Relaxed point defects in MoP4Si2 (R3m)

Each is one defect in a periodic cell, named by the atoms that it adds and removes. Nearby atoms may have rearranged, and its site needn't be the most stable one. Unless it was free, the lattice is the bulk crystal's, which may come from another functional.

P in place of one Mo atom (Mo8P37Si18, charge +3), relaxed in r2SCAN+rVV10:
63
Lattice="-10.367 0 0 -5.1835 8.978 0 -1.7278 -0.9976 -12.5858" pbc="T T T"
Mo -10.314 2.026 -12.556
Mo -6.91 1.976 -12.571
Mo -8.643 4.902 -12.57
Mo -5.174 4.911 -12.561
Mo -12.097 4.983 -12.572
Mo -13.768 7.982 -12.551
Mo -3.473 2.036 -12.535
Mo -10.42 7.966 -12.548
P -12.074 1.159 -11.182
P -15.464 6.925 -11.203
P -8.735 6.897 -11.223
P -8.616 0.999 -11.111
P -5.193 0.996 -11.117
P -6.909 3.949 -11.115
P -13.821 3.991 -11.106
P -10.36 3.985 -11.117
P -12.098 6.974 -11.113
Si -8.606 6.992 -8.968
Si -12.084 0.993 -8.934
Si -8.631 0.997 -8.877
Si -5.184 1.001 -8.889
Si -13.824 3.996 -8.879
Si -10.355 3.985 -8.887
Si -6.904 3.981 -8.883
Si -15.567 6.996 -8.95
Si -12.098 6.987 -8.887
P -10.336 6.001 -7.953
P -10.374 -0.007 -7.926
P -6.904 -0.003 -7.889
P -3.439 -0.01 -7.95
P -12.089 2.985 -7.915
P -8.634 2.992 -7.887
P -5.177 2.99 -7.887
P -13.846 6.005 -7.922
P -6.907 5.995 -7.937
P -10.38 3.982 -4.684
P -12.104 6.971 -4.68
P -8.657 6.968 -4.698
P -5.193 6.967 -4.662
P -8.646 0.988 -4.649
P -5.184 0.991 -4.639
P -1.735 0.986 -4.646
P -6.918 3.974 -4.65
P -3.461 3.97 -4.642
Si -10.373 1.995 -3.675
Si -6.918 1.98 -3.658
Si -12.097 4.98 -3.68
Si -8.651 4.98 -3.688
Si -5.19 4.976 -3.669
Si -13.828 7.961 -3.683
Si -10.374 7.961 -3.684
Si -6.937 7.952 -3.691
Si -3.455 1.978 -3.642
P -10.361 2.046 -1.409
P -6.892 1.99 -1.421
P -3.46 1.987 -1.398
P -5.178 4.942 -1.43
P -12.082 4.981 -1.44
P -8.656 4.981 -1.447
P -13.78 7.929 -1.423
P -6.976 7.916 -1.433
P -10.369 7.954 -1.446
P -10.377 -0.032 -0.678

P in place of one Mo atom (Mo8P37Si18, charge -3), loosely relaxed in r2SCAN+rVV10:
63
Lattice="-10.367 0 0 -5.1835 8.978 0 -1.7278 -0.9976 -12.5858" pbc="T T T"
Mo -13.8 2.041 -12.554
Mo -10.383 2.038 -12.563
Mo -6.896 1.967 -12.574
Mo -15.472 4.929 -12.552
Mo -12.101 4.98 -12.562
Mo -8.699 4.953 -12.556
Mo -13.75 7.925 -12.557
Mo -10.41 7.921 -12.553
P -12.085 0.91 -11.212
P -8.65 0.978 -11.187
P -5.155 0.97 -11.176
P -6.909 3.985 -11.19
P -15.552 6.97 -11.208
P -8.583 6.992 -11.215
P -13.794 3.982 -11.098
P -10.392 3.987 -11.125
P -12.091 6.95 -11.098
Si -12.101 1.042 -9.027
Si -8.656 0.988 -8.971
Si -5.172 0.987 -8.961
Si -6.914 4.001 -8.974
Si -15.525 6.962 -9.021
Si -8.683 6.959 -9.03
Si -13.8 4.01 -8.874
Si -10.406 4.004 -8.902
Si -12.11 6.944 -8.878
P -10.392 -0.01 -8.002
P -6.917 0.008 -7.956
P -3.44 -0.016 -7.994
P -8.641 2.99 -7.973
P -5.199 2.986 -7.953
P -6.922 6.003 -8.002
P -12.1 2.983 -7.857
P -10.365 5.987 -7.88
P -13.848 5.994 -7.848
P -10.366 3.994 -4.681
P -12.093 6.98 -4.694
P -8.647 6.979 -4.68
P -8.638 0.999 -4.603
P -5.191 1.009 -4.599
P -1.738 0.996 -4.606
P -6.914 3.989 -4.581
P -3.474 3.983 -4.592
P -5.191 6.968 -4.603
Si -12.081 4.996 -3.653
Si -10.372 7.957 -3.654
Si -10.37 2.018 -3.631
Si -6.919 1.991 -3.569
Si -3.456 1.987 -3.573
Si -8.663 5 -3.624
Si -5.188 4.985 -3.562
Si -13.805 7.96 -3.634
Si -6.931 7.963 -3.624
P -6.928 1.973 -1.354
P -3.426 1.967 -1.36
P -10.362 2.062 -1.417
P -12.069 4.983 -1.433
P -8.653 4.984 -1.402
P -13.744 7.916 -1.419
P -10.36 7.944 -1.437
P -6.968 7.923 -1.412
P -5.183 4.992 -1.348
P -10.351 -0.013 -0.886

P in place of one Mo atom (Mo8P37Si18, charge +2, atomic moments summing to 0.8 μB), loosely relaxed in r2SCAN+rVV10:
63
Lattice="-10.367 0 0 -5.1835 8.978 0 -1.7278 -0.9976 -12.5858" pbc="T T T"
Mo -10.328 2.027 -12.555
Mo -6.913 1.995 -12.573
Mo -8.673 4.911 -12.573
Mo -5.155 4.912 -12.557
Mo -12.101 4.982 -12.574
Mo -13.763 7.98 -12.557
Mo -10.421 7.974 -12.554
Mo -3.477 2.031 -12.536
P -8.711 6.913 -11.252
P -12.078 1.13 -11.198
P -15.461 6.919 -11.195
P -8.615 0.99 -11.126
P -5.208 0.999 -11.13
P -13.814 3.987 -11.107
P -10.374 3.984 -11.124
P -6.91 3.972 -11.129
P -12.096 6.974 -11.118
Si -12.075 0.981 -8.953
Si -15.528 6.973 -8.962
Si -8.59 6.989 -8.998
Si -8.626 0.995 -8.898
Si -5.181 0.998 -8.905
Si -13.812 3.993 -8.882
Si -10.354 3.983 -8.897
Si -6.903 3.981 -8.901
Si -12.091 6.978 -8.892
P -3.435 -0.016 -7.968
P -10.318 6.002 -7.966
P -6.892 5.997 -7.955
P -10.363 -0.021 -7.945
P -6.9 -0.005 -7.901
P -12.08 2.97 -7.921
P -8.63 2.989 -7.9
P -5.175 2.989 -7.901
P -13.822 5.99 -7.894
P -10.385 3.977 -4.673
P -12.11 6.976 -4.664
P -8.662 6.971 -4.691
P -5.196 6.974 -4.655
P -8.65 0.991 -4.637
P -5.191 0.997 -4.632
P -1.742 0.993 -4.638
P -6.921 3.982 -4.645
P -3.47 3.98 -4.633
Si -10.377 1.991 -3.654
Si -12.101 4.981 -3.669
Si -8.657 4.982 -3.679
Si -13.835 7.967 -3.662
Si -10.377 7.967 -3.672
Si -6.94 7.957 -3.683
Si -6.922 1.99 -3.643
Si -3.462 1.987 -3.632
Si -5.199 4.986 -3.65
P -10.369 2.028 -1.39
P -6.894 1.982 -1.411
P -3.475 1.995 -1.396
P -12.079 4.971 -1.435
P -8.667 4.975 -1.445
P -5.178 4.973 -1.417
P -13.785 7.931 -1.404
P -6.984 7.923 -1.431
P -10.368 7.958 -1.441
P -10.389 -0.045 -0.636

P in place of one Mo atom (Mo8P37Si18, charge -2, atomic moments summing to 0.5 μB), loosely relaxed in r2SCAN+rVV10:
63
Lattice="-10.367 0 0 -5.1835 8.978 0 -1.7278 -0.9976 -12.5858" pbc="T T T"
Mo -13.819 2.04 -12.558
Mo -10.364 2.037 -12.572
Mo -6.898 1.969 -12.581
Mo -15.485 4.921 -12.554
Mo -8.694 4.936 -12.569
Mo -12.102 4.979 -12.574
Mo -13.751 7.944 -12.559
Mo -10.423 7.935 -12.559
P -12.08 0.98 -11.226
P -8.639 0.986 -11.181
P -5.168 0.978 -11.172
P -6.91 3.974 -11.184
P -15.505 6.942 -11.204
P -8.641 6.954 -11.249
P -13.795 3.985 -11.11
P -10.391 3.984 -11.141
P -12.097 6.953 -11.111
Si -12.086 1.034 -9.024
Si -8.642 0.994 -8.964
Si -5.173 0.993 -8.957
Si -6.908 3.993 -8.968
Si -15.515 6.966 -9.012
Si -8.641 6.977 -9.039
Si -13.797 4.008 -8.885
Si -10.388 4 -8.918
Si -12.1 6.956 -8.89
P -10.38 -0.008 -8.001
P -3.43 -0.01 -8.004
P -8.636 2.993 -7.963
P -6.907 6.002 -8.005
P -6.909 0.008 -7.948
P -12.087 2.987 -7.88
P -5.188 2.989 -7.948
P -13.832 5.993 -7.861
P -10.341 5.995 -7.921
P -10.371 3.98 -4.655
P -12.112 6.981 -4.665
P -8.649 6.976 -4.666
P -8.647 0.992 -4.61
P -5.194 1.007 -4.617
P -1.74 0.992 -4.614
P -6.919 3.987 -4.602
P -3.478 3.98 -4.61
P -5.196 6.97 -4.613
Si -12.095 4.987 -3.651
Si -10.377 7.965 -3.655
Si -10.375 1.997 -3.621
Si -6.921 1.99 -3.59
Si -3.462 1.986 -3.591
Si -8.659 4.991 -3.628
Si -5.194 4.982 -3.583
Si -13.828 7.966 -3.618
Si -6.932 7.964 -3.626
P -10.363 2.029 -1.39
P -6.919 1.976 -1.376
P -3.435 1.972 -1.376
P -12.079 4.98 -1.434
P -8.653 4.979 -1.411
P -5.181 4.983 -1.368
P -13.786 7.939 -1.383
P -6.957 7.932 -1.398
P -10.37 7.95 -1.442
P -10.379 -0.014 -0.632

Mo in place of one P atom (Mo10P35Si18, charge +1), loosely relaxed in r2SCAN+rVV10:
63
Lattice="-10.367 0 0 -5.1835 8.978 0 -1.7278 -0.9976 -12.5858" pbc="T T T"
Mo -12.04 5.01 -12.561
Mo -10.425 2.025 -12.54
Mo -13.809 7.899 -12.549
P -8.63 6.966 -11.401
P -8.657 0.973 -11.186
P -5.2 0.977 -11.18
P -13.813 3.98 -11.204
P -6.923 3.97 -11.165
P -15.6 6.958 -11.156
P -12.134 0.95 -11.149
P -10.336 4.046 -11.069
P -12.02 6.969 -11.075
Si -8.604 6.951 -9.249
Si -8.697 0.972 -8.956
Si -5.267 0.995 -8.96
Si -13.796 3.992 -8.968
Si -12.119 0.958 -8.889
Si -6.923 3.906 -8.936
Si -15.593 6.974 -8.897
Si -10.277 4.264 -8.763
Si -11.835 6.924 -8.769
P -3.616 -0.167 -8.012
P -12.072 3.024 -7.955
P -5.149 2.984 -7.962
P -13.787 5.971 -7.962
P -10.401 -0.025 -7.893
P -6.954 0.013 -7.918
P -8.638 2.956 -7.914
P -7.069 5.91 -7.938
Mo -9.719 6.416 -7.253
P -8.642 1.016 -4.668
P -1.764 1.02 -4.705
P -10.395 4.043 -4.721
P -3.465 4.005 -4.675
P -12.089 6.967 -4.705
P -8.709 6.958 -4.703
P -5.198 6.972 -4.694
P -5.225 1.021 -4.632
P -6.927 3.968 -4.631
Si -10.389 2.01 -3.713
Si -3.476 2.014 -3.665
Si -8.663 4.96 -3.659
Si -5.193 4.987 -3.664
Si -13.84 7.986 -3.702
Si -10.413 7.998 -3.657
Si -6.917 7.997 -3.725
Si -6.946 1.99 -3.583
Si -12.116 4.993 -3.637
P -10.373 2.049 -1.465
P -5.172 4.954 -1.451
P -13.774 7.937 -1.46
P -6.948 7.947 -1.479
P -3.473 2.004 -1.449
P -12.072 4.991 -1.391
P -8.671 4.973 -1.432
P -10.378 7.95 -1.434
P -6.951 1.967 -1.344
Mo -10.317 0.015 -0.095
Mo -3.506 0.009 -0.053
Mo -6.916 5.906 -0.057
Mo -5.171 2.99 -0.007
Mo -1.732 2.951 -0.011
Mo -3.483 5.977 -0.009

Mo in place of one P atom (Mo10P35Si18, charge -1), loosely relaxed in r2SCAN+rVV10:
63
Lattice="-10.367 0 0 -5.1835 8.978 0 -1.7278 -0.9976 -12.5858" pbc="T T T"
Mo -10.39 1.963 -12.57
Mo -12.189 4.96 -12.562
Mo -13.865 7.964 -12.573
Mo -3.487 1.983 -12.542
Mo -5.213 4.929 -12.543
Mo -7.057 7.904 -12.326
P -8.607 1.009 -11.175
Mo -9.56 6.407 -11.183
P -12.094 1.049 -11.099
P -5.229 1.037 -11.143
P -10.434 3.945 -11.146
P -6.87 3.914 -11.116
P -13.855 3.966 -11.104
P -15.52 6.936 -11.107
P -12.181 6.971 -11.133
Si -7.943 7.363 -9.749
Si -8.577 1.041 -8.941
Si -5.123 1.014 -8.931
Si -12.041 1.102 -8.865
Si -13.8 4.013 -8.868
Si -10.366 4.025 -8.926
Si -6.862 4.036 -8.909
Si -15.41 6.987 -8.876
Si -12.059 6.986 -8.919
P -10.047 6.183 -8.593
P -3.368 -0.112 -8.118
P -6.914 6.131 -8.104
P -10.296 0.045 -7.939
P -6.863 0.017 -7.93
P -8.617 3.038 -7.94
P -5.157 2.999 -7.873
P -12.059 3.069 -7.839
P -13.72 5.992 -7.82
P -3.482 3.993 -4.775
P -8.712 0.971 -4.562
P -5.246 0.995 -4.636
P -10.44 3.927 -4.565
P -6.985 3.977 -4.625
P -12.214 6.978 -4.584
P -8.695 6.972 -4.566
P -5.303 7.019 -4.561
P -1.778 0.907 -4.547
Si -3.496 2.03 -3.697
Si -5.196 4.964 -3.714
Si -6.966 1.986 -3.61
Si -12.179 4.958 -3.628
Si -8.713 4.959 -3.604
Si -10.455 7.972 -3.636
Si -10.443 1.935 -3.534
Si -13.93 7.965 -3.529
Si -7.016 7.934 -3.416
P -3.45 2.086 -1.501
P -5.078 4.93 -1.524
P -6.912 1.993 -1.388
P -12.159 4.945 -1.395
P -8.709 4.93 -1.402
P -10.478 7.971 -1.436
P -10.416 1.877 -1.294
P -13.966 7.977 -1.284
P -7.053 7.878 -1.142
Mo -3.664 0.157 -0.066
Mo -6.82 5.69 -0.056
Mo -5.136 3.019 -0.012

Mo in place of one P atom (Mo10P35Si18, charge -3), loosely relaxed in r2SCAN+rVV10:
63
Lattice="-10.367 0 0 -5.1835 8.978 0 -1.7278 -0.9976 -12.5858" pbc="T T T"
Mo -10.402 1.946 -12.582
Mo -12.232 4.902 -12.55
Mo -13.859 7.978 -12.578
Mo -3.541 2.063 -12.546
Mo -5.188 4.896 -12.546
Mo -7.035 7.882 -12.298
P -8.615 1.024 -11.202
P -12.152 1.054 -11.15
P -10.416 3.918 -11.189
Mo -9.648 6.383 -11.224
P -12.169 6.973 -11.181
P -5.227 1.106 -11.117
P -6.831 3.887 -11.109
P -13.862 3.984 -11.059
P -15.499 6.911 -11.133
Si -7.948 7.345 -9.856
Si -8.597 1.035 -8.973
Si -10.394 4.005 -8.974
Si -12.103 6.965 -8.966
Si -5.14 1.012 -8.916
Si -12.075 1.084 -8.919
Si -6.87 4.011 -8.908
Si -15.439 6.967 -8.906
Si -13.832 3.997 -8.829
P -10.095 6.164 -8.634
P -3.386 -0.155 -8.17
P -6.957 6.122 -8.156
P -10.324 0.035 -7.986
P -6.894 -0.003 -7.954
P -8.645 3.028 -7.958
P -12.07 3.037 -7.855
P -5.184 2.983 -7.817
P -13.752 5.998 -7.815
P -3.469 4.01 -4.814
P -5.231 0.985 -4.616
P -6.975 3.985 -4.611
P -12.173 7.005 -4.564
P -1.76 0.911 -4.541
P -8.707 0.977 -4.528
P -10.407 3.925 -4.54
P -8.68 6.975 -4.523
P -5.284 7.029 -4.545
Si -3.479 2.054 -3.712
Si -5.171 4.964 -3.711
Si -6.949 1.992 -3.593
Si -12.166 4.963 -3.649
Si -10.425 7.982 -3.558
Si -10.442 1.937 -3.485
Si -8.692 4.962 -3.547
Si -13.907 7.965 -3.5
Si -6.996 7.944 -3.382
P -3.439 2.125 -1.525
P -5.059 4.928 -1.529
P -6.91 2.009 -1.383
P -12.158 4.969 -1.43
P -10.413 7.973 -1.358
P -10.475 1.878 -1.252
P -8.678 4.953 -1.347
P -13.945 7.957 -1.265
P -7.031 7.891 -1.108
Mo -3.582 0.255 -0.029
Mo -5.124 3.017 -0.023
Mo -6.756 5.704 -0.026

Mo in place of one P atom (Mo10P35Si18, charge -2, atomic moments summing to 1 μB), loosely relaxed in r2SCAN+rVV10:
63
Lattice="-10.367 0 0 -5.1835 8.978 0 -1.7278 -0.9976 -12.5858" pbc="T T T"
Mo -10.397 1.949 -12.578
Mo -12.209 4.924 -12.56
Mo -13.858 7.968 -12.575
Mo -3.514 2.027 -12.544
Mo -5.197 4.914 -12.545
Mo -7.045 7.891 -12.31
P -8.608 1.015 -11.19
P -10.429 3.924 -11.167
Mo -9.604 6.397 -11.195
P -12.17 6.967 -11.156
P -12.123 1.051 -11.126
P -5.226 1.078 -11.129
P -6.855 3.905 -11.116
P -13.859 3.976 -11.08
P -15.505 6.923 -11.12
Si -7.936 7.362 -9.811
Si -8.585 1.039 -8.959
Si -10.381 4.02 -8.95
Si -5.13 1.015 -8.924
Si -12.058 1.095 -8.893
Si -6.867 4.027 -8.913
Si -15.425 6.979 -8.891
Si -12.08 6.974 -8.94
Si -13.816 4.009 -8.847
P -10.071 6.175 -8.605
P -3.376 -0.134 -8.147
P -6.937 6.13 -8.134
P -10.309 0.043 -7.965
P -8.631 3.035 -7.953
P -6.878 0.008 -7.944
P -5.171 2.994 -7.848
P -12.064 3.055 -7.848
P -13.737 5.998 -7.817
P -3.477 4.001 -4.79
P -5.237 0.99 -4.626
P -10.427 3.923 -4.557
P -6.979 3.979 -4.619
P -12.193 6.993 -4.575
P -1.769 0.906 -4.54
P -8.709 0.974 -4.544
P -8.688 6.974 -4.543
P -5.296 7.025 -4.548
Si -3.487 2.041 -3.701
Si -5.186 4.964 -3.71
Si -6.957 1.988 -3.601
Si -12.173 4.962 -3.64
Si -8.705 4.957 -3.582
Si -10.44 7.978 -3.594
Si -10.442 1.936 -3.509
Si -13.918 7.964 -3.513
Si -7.009 7.937 -3.393
P -3.443 2.108 -1.511
P -5.071 4.931 -1.523
P -6.907 1.998 -1.386
P -8.698 4.929 -1.382
P -12.16 4.956 -1.415
P -10.439 7.971 -1.395
P -10.448 1.875 -1.272
P -13.952 7.968 -1.274
P -7.048 7.882 -1.118
Mo -3.621 0.212 -0.04
Mo -5.13 3.019 -0.018
Mo -6.802 5.691 -0.043

P in place of one Si atom (Mo19P77Si37, charge +1), relaxed in r2SCAN+rVV10:
133
Lattice="-12.0948 -8.978 0 1.7278 -14.9634 0 -3.4557 -7.9805 12.5858" pbc="T T T"
Mo -10.371 -17.954 0.003
Mo -3.457 -17.954 0.003
Mo -6.915 -11.966 0.003
P -6.912 -21.951 1.416
P -10.367 -21.949 1.412
P -8.641 -18.959 1.417
P -5.184 -18.957 1.417
P -10.372 -15.957 1.417
P -6.913 -15.959 1.403
P -3.452 -15.956 1.417
P 0.002 -15.956 1.412
P -12.102 -12.965 1.415
P -8.646 -12.965 1.417
P -5.181 -12.966 1.417
P -1.725 -12.963 1.416
P -10.373 -9.973 1.412
P -6.913 -9.972 1.418
P -3.457 -9.971 1.417
P -0.004 -9.976 1.417
P -5.182 -6.983 1.417
P -1.732 -6.983 1.417
P -3.455 -3.99 1.417
Si -10.366 -21.951 3.634
Si -6.909 -21.949 3.638
Si -12.096 -18.955 3.641
Si -8.637 -18.958 3.641
Si -5.184 -18.955 3.64
Si -1.728 -18.956 3.641
Si -10.368 -15.964 3.64
Si -6.912 -15.964 3.631
Si -3.455 -15.96 3.641
Si 0.001 -15.961 3.634
Si -12.097 -12.972 3.638
Si -8.643 -12.971 3.64
Si -5.184 -12.969 3.64
Si -1.729 -12.968 3.638
Si -10.37 -9.977 3.634
Si -6.911 -9.976 3.641
Si -3.457 -9.976 3.64
Si -5.183 -6.985 3.64
Si -1.729 -6.986 3.64
P -8.638 -22.946 4.637
P -10.366 -19.957 4.638
P -6.909 -19.955 4.642
P -3.456 -19.952 4.641
P -12.094 -16.961 4.642
P -8.637 -16.961 4.636
P -5.184 -16.958 4.636
P -1.724 -16.958 4.64
P -10.369 -13.969 4.641
P -6.913 -13.97 4.635
P -3.455 -13.965 4.641
P 0 -13.967 4.637
P -12.095 -10.976 4.637
P -8.643 -10.973 4.64
P -5.184 -10.975 4.642
P -1.728 -10.975 4.642
P -6.91 -7.982 4.642
P -3.456 -7.982 4.644
P -1.728 -4.991 4.642
P -6.904 -21.941 7.939
P -3.451 -21.935 7.933
P -12.087 -18.972 7.935
P -8.653 -18.971 7.935
P -5.182 -18.946 7.936
P -1.719 -18.937 7.933
P -13.817 -15.973 7.932
P -10.364 -15.968 7.937
P -6.913 -15.962 7.935
P -3.436 -15.963 7.935
P -12.096 -12.981 7.94
P -8.65 -12.951 7.934
P -5.194 -12.97 7.936
P -1.74 -12.963 7.94
P -6.934 -9.977 7.934
P -3.472 -9.976 7.932
P -12.049 -24.911 7.989
P -8.689 -24.914 7.99
P -10.369 -22.002 7.987
Si -5.175 -20.938 8.944
Si -1.716 -20.945 8.936
Si -13.83 -17.97 8.936
Si -10.37 -17.961 8.948
Si -6.919 -17.961 8.939
Si -3.454 -17.955 8.947
Si -12.094 -14.98 8.944
Si -8.644 -14.957 8.939
Si -5.18 -14.965 8.939
Si -6.918 -11.969 8.947
Si -3.475 -11.965 8.943
Si -5.198 -8.967 8.936
Si -12.082 -26.95 8.963
P -10.37 -23.941 9.009
Si -6.909 -23.921 8.963
Si -12.119 -20.955 8.963
Si -8.621 -20.954 8.964
Si -1.738 -14.941 8.964
Si -10.384 -11.989 8.965
P -12.105 -26.939 11.176
P -8.634 -26.939 11.177
P -13.837 -23.943 11.177
P -10.369 -23.942 11.197
P -6.903 -23.943 11.176
P -12.1 -20.936 11.176
P -8.64 -20.935 11.177
P -5.183 -20.942 11.165
P -1.728 -20.945 11.159
P -13.825 -17.957 11.16
P -10.369 -17.955 11.168
P -6.915 -17.953 11.163
P -3.457 -17.953 11.167
P -12.095 -14.967 11.165
P -8.641 -14.961 11.163
P -5.187 -14.962 11.162
P -6.915 -11.969 11.168
P -3.465 -11.967 11.165
P -5.189 -8.975 11.159
Mo -12.096 -28.932 12.582
Mo -10.37 -25.942 12.581
Mo -12.104 -22.937 12.575
Mo -8.635 -22.937 12.576
Mo -5.182 -22.936 12.583
Mo -13.831 -19.947 12.582
Mo -6.91 -19.945 12.584
Mo -3.455 -19.947 12.582
Mo -12.099 -16.96 12.582
Mo -8.641 -16.955 12.582
Mo -5.187 -16.955 12.581
Mo -10.369 -13.969 12.584
Mo -6.914 -13.964 12.582
Mo -3.464 -13.961 12.584
Mo -5.189 -10.967 12.582
Mo -3.458 -7.977 12.574

One interstitial Si atom (Mo19P76Si39, charge +2), relaxed in r2SCAN+rVV10:
134
Lattice="-12.0948 -8.978 0 1.7278 -14.9634 0 -3.4557 -7.9805 12.5858" pbc="T T T"
Mo -8.64 -20.942 0.033
Mo -10.364 -17.957 0.028
Mo -6.911 -17.954 0.027
Mo -3.45 -17.952 0.031
Mo -8.641 -14.963 0.028
Mo -5.184 -14.964 0.034
Mo -10.371 -11.964 0.032
Mo -6.91 -11.976 0.016
Mo -3.455 -11.973 0.024
Mo -0.002 -11.975 0.031
Mo -8.641 -8.975 0.022
Mo -1.722 -8.975 0.015
Mo -6.916 -5.979 0.016
Mo -3.453 -5.981 0.021
Mo 0.004 -5.987 0.035
Mo -10.345 -23.926 0.069
Mo -1.748 -14.951 0.07
Mo -1.728 -3.015 0.07
P -6.903 -21.946 1.446
P -5.183 -18.953 1.444
P -6.915 -15.964 1.448
P -8.636 -12.969 1.444
P -5.181 -12.96 1.444
P -6.907 -9.977 1.403
P -3.455 -9.973 1.404
P 0.002 -9.975 1.443
P -5.184 -6.983 1.402
P -1.732 -6.988 1.445
P -10.362 -21.928 1.466
P -8.635 -18.949 1.451
P -10.36 -15.966 1.451
P -3.471 -15.966 1.467
P 0.003 -15.961 1.482
P -12.08 -12.98 1.467
P -1.733 -12.952 1.461
P -10.348 -9.977 1.462
P -3.466 -4.003 1.461
Si -6.943 -10 3.605
Si -3.418 -9.997 3.607
Si -5.18 -6.941 3.604
Si -10.374 -21.941 3.688
Si -6.962 -21.917 3.673
Si -12.086 -18.953 3.666
Si -1.722 -18.952 3.682
Si -8.643 -18.949 3.675
Si -5.187 -18.949 3.668
Si -10.356 -15.96 3.674
Si -6.912 -15.971 3.672
Si -3.455 -15.973 3.689
Si 0.002 -15.962 3.702
Si -12.083 -12.965 3.688
Si -8.64 -12.977 3.667
Si -5.181 -13.028 3.672
Si -1.725 -12.975 3.683
Si -10.37 -9.975 3.683
Si -1.676 -6.953 3.673
P -5.178 -10.96 4.6
P -6.894 -7.989 4.596
P -3.467 -7.986 4.6
P -10.359 -25.936 4.696
P -12.095 -22.941 4.696
P -8.647 -22.947 4.693
P -3.458 -19.955 4.675
P -10.366 -19.945 4.685
P -6.911 -19.939 4.686
P -12.08 -16.964 4.682
P -8.637 -16.959 4.683
P -5.187 -16.964 4.686
P -1.727 -16.966 4.695
P -10.358 -13.969 4.686
P -6.918 -13.976 4.682
P -3.447 -13.975 4.693
P -8.631 -10.976 4.674
P -1.725 -10.969 4.675
P -1.722 -4.979 4.693
Si -5.195 -8.966 6.339
P -6.927 -21.937 7.944
P -13.805 -15.955 7.945
P -5.182 -12.99 7.946
P -12.094 -24.94 7.968
P -8.638 -24.936 7.963
P -10.378 -21.948 7.966
P -12.1 -18.961 7.958
P -8.645 -18.954 7.953
P -5.176 -18.958 7.955
P -1.725 -18.956 7.962
P -10.363 -15.958 7.954
P -6.908 -15.968 7.953
P -3.449 -15.973 7.967
P -12.087 -12.959 7.967
P -8.64 -12.963 7.955
P -1.73 -12.971 7.963
P -3.455 -22.001 8.082
P -3.5 -9.956 8.078
P -6.868 -9.949 8.08
Si -12.091 -26.933 8.972
Si -10.371 -23.939 8.974
Si -6.952 -23.905 8.982
Si -12.103 -20.95 8.976
Si -8.658 -20.941 8.964
Si -5.233 -20.933 8.978
Si -1.676 -20.933 8.981
Si -10.37 -17.952 8.956
Si -6.915 -17.962 8.956
Si -3.453 -17.964 8.975
Si -13.786 -17.926 8.978
Si -12.079 -14.952 8.966
Si -8.634 -14.965 8.956
Si -5.181 -14.985 8.966
Si -1.729 -14.969 8.974
Si -10.363 -11.965 8.974
Si -6.902 -12.022 8.976
Si -3.467 -12.024 8.984
Si -5.182 -8.982 9.192
P -12.094 -26.933 11.195
P -8.638 -26.925 11.195
P -13.822 -23.943 11.197
P -10.369 -23.941 11.198
P -6.904 -23.936 11.208
P -12.102 -20.952 11.197
P -8.635 -20.958 11.19
P -5.179 -20.961 11.202
P -1.727 -20.953 11.206
P -13.834 -17.952 11.201
P -10.375 -17.96 11.178
P -6.902 -17.962 11.178
P -3.448 -17.961 11.196
P -12.103 -14.959 11.191
P -8.639 -14.952 11.177
P -5.176 -14.957 11.192
P -6.903 -11.957 11.2
P -3.46 -11.968 11.209
P -5.181 -8.977 11.342
Mo -8.638 -16.957 12.583
